Relaxed structures: Ccce AuSn4(010) on P4/nmm BaZrN2(001)

2 cells of AuSn4(010) on 5 of BaZrN2(001), with [10-1] along [120]; the film is strained by +1.0% and +0.8% in the plane and −0.8% along its normal. The learned potential PET-MAD placed the film on the substrate, for up to three pairs of terminations. DFT then relaxed up to 6 Å on each side of the interface, with the rest of the substrate held and the rest of the film rigid, and the same atoms of each slab alone.

The interface (8 Au, 30 Ba, 60 N, 32 Sn and 30 Zr atoms), relaxed in r2SCAN+rVV10:
160
Lattice="4.1627 8.3253 0 -8.3253 4.1627 0 0 0 50.4" pbc="T T F"
Ba -4.155 2.078 7.516
Ba 0.007 2.078 7.516
Ba -4.155 6.241 7.516
Ba 0.008 6.241 7.516
Ba -4.155 10.404 7.516
N -6.248 4.157 7.864
N -2.086 4.157 7.864
N 2.077 4.157 7.864
N -2.085 8.32 7.864
N 2.077 8.32 7.864
Zr -6.243 4.161 9.84
Zr -2.081 4.161 9.84
Zr -6.243 8.323 9.84
Zr -2.081 8.323 9.84
Zr 2.082 8.323 9.84
N -2.082 2.079 10.577
N -4.16 4.159 10.574
N 0.002 4.159 10.574
N -6.244 6.242 10.577
N -2.082 6.242 10.577
N 2.081 6.242 10.577
N -4.16 8.322 10.574
N 0.002 8.322 10.574
N -2.082 10.404 10.577
N -4.16 12.485 10.574
Zr -4.163 2.081 11.297
Zr 0 2.081 11.297
Zr -4.163 6.244 11.297
Zr 0 6.244 11.297
Zr -4.163 10.406 11.297
N -4.163 2.081 13.287
N 0 2.081 13.287
N -4.163 6.244 13.287
N 0 6.244 13.287
N -4.163 10.407 13.287
Ba -6.244 4.163 13.469
Ba -2.081 4.163 13.469
Ba 2.081 4.163 13.469
Ba -2.081 8.325 13.469
Ba 2.081 8.325 13.469
Ba -4.163 2.081 16.014
Ba 0 2.081 16.014
Ba -4.163 6.244 16.014
Ba 0 6.244 16.014
Ba -4.163 10.407 16.014
N -6.244 4.163 16.197
N -2.081 4.163 16.197
N 2.081 4.163 16.197
N -2.081 8.325 16.197
N 2.081 8.325 16.197
Zr -6.244 4.163 18.189
Zr -2.081 4.163 18.189
Zr 2.081 4.163 18.189
Zr -2.081 8.325 18.189
Zr 2.081 8.325 18.189
N 0 0 18.923
N -2.081 2.081 18.923
N -4.163 4.163 18.923
N 0 4.163 18.923
N -6.244 6.244 18.923
N -2.081 6.244 18.923
N 2.081 6.244 18.923
N -4.163 8.325 18.923
N 0 8.325 18.923
N -2.081 10.407 18.923
Zr -4.163 2.081 19.657
Zr 0 2.081 19.657
Zr -4.163 6.244 19.657
Zr 0 6.244 19.657
Zr -4.163 10.407 19.657
N -4.163 2.081 21.648
N 0 2.081 21.648
N -4.163 6.244 21.648
N 0 6.244 21.648
N -4.163 10.407 21.648
Ba -6.244 4.163 21.831
Ba -2.081 4.163 21.831
Ba 2.081 4.163 21.831
Ba -2.081 8.325 21.831
Ba 2.081 8.325 21.831
Ba -4.163 2.081 24.376
Ba 0 2.081 24.376
Ba -4.163 6.244 24.376
Ba 0 6.244 24.376
Ba -4.163 10.407 24.376
N -6.244 4.163 24.559
N -2.081 4.163 24.559
N 2.081 4.163 24.559
N -2.081 8.325 24.559
N 2.081 8.325 24.559
Zr -6.249 4.169 26.556
Zr -2.074 4.159 26.555
Zr 2.078 4.159 26.556
Zr -2.08 8.327 26.551
Zr 2.087 8.333 26.556
N -4.161 4.165 27.244
N 2.083 6.247 27.246
N 0.001 0.027 27.306
N -2.054 2.083 27.308
N 0.002 4.139 27.304
N -6.267 6.246 27.307
N -2.076 6.239 27.254
N -4.168 8.322 27.26
N 0.006 8.331 27.255
N -2.084 10.415 27.257
Zr -4.16 2.088 28.004
Zr -4.16 6.24 28.004
Zr 0.004 6.245 28.003
Zr -4.165 10.409 28.005
Zr 0.003 2.084 28.085
N -4.121 6.249 29.966
N -0.01 6.303 29.962
N -4.172 10.384 29.966
N -0.04 10.419 29.964
N 0.005 2.093 30.11
Ba -2.105 4.293 30.348
Ba -6.079 8.32 30.345
Ba -2.05 8.318 30.346
Ba 1.964 8.282 30.342
Ba -6.229 4.015 30.36
Au -0.002 2.101 32.248
Sn -3.321 5.984 33.626
Au -2.088 8.385 33.584
Sn -0.833 10.773 33.647
Sn 0.313 7.143 33.695
Sn -4.49 9.62 33.673
Sn -2.162 3.201 33.832
Sn 1.049 4.303 33.764
Sn -6.149 5.228 33.827
Sn 3.096 8.295 33.786
Sn -0.705 7.702 36.55
Sn -3.449 9.071 36.542
Sn -1.341 2.822 36.647
Sn -4.838 2.876 36.594
Sn 1.423 4.94 36.611
Sn -6.966 5.625 36.641
Sn -3.467 5.576 36.587
Sn 2.758 7.659 36.627
Au -1.031 5.263 38.116
Au -5.196 7.344 38.109
Au 1.048 9.425 38.109
Au -3.112 11.507 38.116
Sn -0.666 0.786 39.604
Sn 0.696 3.514 39.615
Sn -5.516 4.908 39.641
Sn -2.748 7.03 39.604
Sn 0.729 6.99 39.641
Sn -1.386 9.758 39.615
Sn -2.783 3.538 39.651
Sn -4.864 9.782 39.651
Sn -6.502 5.386 42.439
Sn -0.258 7.467 42.439
Sn -1.812 3.046 42.457
Sn 0.912 3.945 42.51
Sn -2.985 6.569 42.489
Sn 3.259 8.65 42.489
Sn -3.893 9.29 42.457
Sn -1.169 10.189 42.51
Au -4.159 4.218 42.836
Au 2.085 6.3 42.836

The strained slab of Ccce AuSn4(010) alone (8 Au and 32 Sn atoms), relaxed in r2SCAN+rVV10:
40
Lattice="4.1627 8.3253 0 -8.3253 4.1627 0 0 0 23.04" pbc="T T F"
Au 0.009 2.144 6.757
Au -2.072 8.388 6.757
Sn 1.189 4.5 7.087
Sn -3.251 6.031 7.09
Sn 2.993 8.112 7.09
Sn -0.892 10.744 7.088
Sn -2.334 3.317 7.202
Sn -5.972 5.133 7.202
Sn 0.272 7.214 7.202
Sn -4.416 9.561 7.202
Sn -1.354 2.833 10.036
Sn -4.826 2.877 10.016
Sn 1.418 4.958 10.016
Sn -6.949 5.627 10.035
Sn -3.474 5.578 10.02
Sn -0.705 7.709 10.035
Sn 2.77 7.659 10.02
Sn -3.436 9.077 10.036
Au -1.028 5.269 11.531
Au -5.193 7.35 11.524
Au 1.051 9.431 11.524
Au -3.109 11.513 11.531
Sn -0.663 0.792 13.019
Sn 0.699 3.519 13.029
Sn -2.744 7.036 13.019
Sn -1.382 9.763 13.029
Sn -2.779 3.544 13.066
Sn -5.512 4.914 13.055
Sn 0.732 6.996 13.055
Sn -4.86 9.788 13.066
Sn -1.808 3.052 15.872
Sn 0.915 3.951 15.925
Sn -6.499 5.391 15.854
Sn -2.982 6.575 15.904
Sn -0.255 7.473 15.854
Sn 3.262 8.656 15.904
Sn -3.89 9.296 15.872
Sn -1.166 10.195 15.925
Au -4.156 4.224 16.251
Au 2.088 6.305 16.251
